Relaxed structures: P4/nmm SrHCl(001) on F-43m GaAs(100)

2 cells of SrHCl(001) on 2 of GaAs(100), with [1-10] along [001]; the film is strained by −2.2% and −2.2% in the plane and +2.6% along its normal. The learned potential PET-MAD placed the film on the substrate, for up to three pairs of terminations. DFT then relaxed up to 6 Å on each side of the interface, with the rest of the substrate held and the rest of the film rigid, and the same atoms of each slab alone.

The interface (16 As, 12 Cl, 16 Ga, 12 H and 12 Sr atoms), relaxed in r2SCAN+rVV10:
68
Lattice="3.9949 3.9949 0 -3.9949 3.9949 0 0 0 56" pbc="T T F"
As -0.006 2.286 7.146
Ga -3.994 3.994 7.052
As -0.003 5.702 7.146
Ga 1.994 1.995 8.654
Ga 1.993 5.991 8.653
As -2 3.992 10.101
As 1.999 3.991 10.1
Ga 0 0 11.509
Ga 0 3.995 11.509
As 0 1.998 12.921
As 0 5.992 12.921
Ga -1.998 1.998 14.334
Ga 1.998 1.998 14.334
As -1.998 3.995 15.746
As 1.997 3.995 15.746
Ga 0 0 17.159
Ga 0 3.995 17.159
As 0 1.998 18.571
As 0 5.992 18.571
Ga -1.998 1.998 19.983
Ga 1.998 1.998 19.983
As -1.998 3.995 21.396
As 1.997 3.995 21.396
Ga 0 0.002 22.813
Ga 0 3.996 22.8
As 0 2.009 24.215
As 0 5.984 24.215
Ga -1.998 2 25.645
Ga 1.997 2 25.645
As -2.286 3.998 27.125
As 2.284 3.998 27.125
Ga -0.001 3.996 27.422
Cl -0.003 2.086 29.609
Cl -0.003 5.918 29.61
Sr -2.022 4.003 30.674
Sr 2.016 4.003 30.674
H -0.003 0.009 32.096
H -2.001 2.006 32.107
H 1.994 2.006 32.107
H -0.004 4.003 32.117
Sr -0.004 2.012 33.54
Sr -0.004 5.996 33.54
Cl -2.001 4.005 34.602
Cl 1.994 4.005 34.602
Cl -0.004 2.007 36.691
Cl -0.004 6.002 36.691
Sr -2.002 4.005 37.765
Sr 1.993 4.005 37.765
H -0.003 0.008 39.209
H -2.003 2.008 39.211
H 1.992 2.008 39.211
H -0.003 4.003 39.209
Sr -0.004 2.007 40.654
Sr -0.004 6.002 40.654
Cl -2.001 4.005 41.728
Cl 1.994 4.005 41.728
Cl -0.004 2.007 43.816
Cl -0.004 6.002 43.816
Sr -2.006 4.005 44.907
Sr 1.989 4.005 44.907
H -0.006 0.01 46.34
H -2.005 2.01 46.341
H 1.99 2.01 46.341
H -0.007 4.005 46.34
Sr -0.005 2.01 47.775
Sr -0.005 6.005 47.775
Cl -2.003 4.01 48.939
Cl 1.992 4.01 48.939

The strained slab of P4/nmm SrHCl(001) alone (12 Cl, 12 H and 12 Sr atoms), relaxed in r2SCAN+rVV10:
36
Lattice="3.9949 3.9949 0 -3.9949 3.9949 0 0 0 33.6" pbc="T T F"
Cl -0.008 2.016 7.069
Cl -0.008 6.011 7.069
Sr -2.005 4.013 8.232
Sr 1.99 4.013 8.232
H -0.009 0.017 9.668
H -2.006 2.013 9.669
H 1.99 2.013 9.669
H -0.009 4.012 9.668
Sr -0.007 2.014 11.104
Sr -0.007 6.009 11.104
Cl -2.006 4.01 12.194
Cl 1.989 4.01 12.194
Cl -0.009 2.012 14.283
Cl -0.009 6.007 14.283
Sr -2.006 4.01 15.357
Sr 1.989 4.01 15.357
H -0.008 0.013 16.801
H -2.007 2.013 16.803
H 1.987 2.013 16.803
H -0.007 4.008 16.801
Sr -0.009 2.012 18.246
Sr -0.009 6.007 18.246
Cl -2.006 4.01 19.32
Cl 1.989 4.01 19.32
Cl -0.009 2.012 21.408
Cl -0.009 6.007 21.408
Sr -2.011 4.011 22.499
Sr 1.984 4.011 22.499
H -0.011 0.015 23.932
H -2.009 2.015 23.933
H 1.986 2.015 23.933
H -0.011 4.01 23.932
Sr -0.009 2.016 25.367
Sr -0.009 6.011 25.367
Cl -2.008 4.016 26.53
Cl 1.987 4.016 26.53

The interface (16 As, 12 Cl, 16 Ga, 12 H and 12 Sr atoms), relaxed in r2SCAN+rVV10:
68
Lattice="3.9949 3.9949 0 -3.9949 3.9949 0 0 0 60.48" pbc="T T F"
As 0.002 5.972 7.744
Ga -1.498 5.989 9.529
Ga 1.494 5.989 9.536
As -1.999 3.994 10.856
As 1.998 3.991 10.857
Ga 0 0.022 12.289
Ga -0.001 3.974 12.288
As 0 1.998 13.704
As 0 5.992 13.704
Ga -1.998 1.998 15.116
Ga 1.998 1.998 15.116
As -1.998 3.995 16.528
As 1.997 3.995 16.528
Ga 0 0 17.941
Ga 0 3.995 17.941
As 0 1.998 19.353
As 0 5.992 19.353
Ga -1.998 1.998 20.766
Ga 1.998 1.998 20.766
As -1.998 3.995 22.178
As 1.997 3.995 22.178
Ga 0 0 23.591
Ga 0 3.995 23.591
As 0.031 1.997 25.012
As -0.028 5.992 24.991
Ga 1.984 5.992 26.351
Ga -1.973 5.992 26.483
As -2.066 3.925 27.845
As 1.929 4.063 27.846
Ga -0.077 0.47 29.192
Ga -0.077 3.524 29.193
As 0.688 1.997 30.785
Cl -2.147 3.962 33.331
Cl 1.849 4.008 33.332
Sr -0.157 1.987 34.43
Sr -0.16 5.982 34.475
H 1.834 1.987 35.878
H -0.161 3.982 35.881
H 3.834 3.987 35.881
H 1.839 5.982 35.883
Sr -2.159 3.984 37.317
Sr 1.836 3.985 37.316
Cl -0.162 1.987 38.376
Cl -0.162 5.982 38.376
Cl -2.16 3.984 40.464
Cl 1.835 3.984 40.464
Sr -0.162 1.987 41.539
Sr -0.162 5.982 41.539
H 1.837 1.986 42.982
H -0.163 3.985 42.984
H 3.831 3.985 42.984
H 1.837 5.981 42.982
Sr -2.16 3.984 44.427
Sr 1.835 3.984 44.427
Cl -0.162 1.987 45.501
Cl -0.162 5.982 45.501
Cl -2.16 3.984 47.589
Cl 1.835 3.984 47.589
Sr -0.167 1.988 48.68
Sr -0.167 5.983 48.68
H 1.833 1.987 50.113
H -0.165 3.987 50.114
H 3.83 3.987 50.114
H 1.833 5.982 50.113
Sr -2.16 3.988 51.549
Sr 1.835 3.988 51.549
Cl -0.164 1.993 52.712
Cl -0.164 5.988 52.712
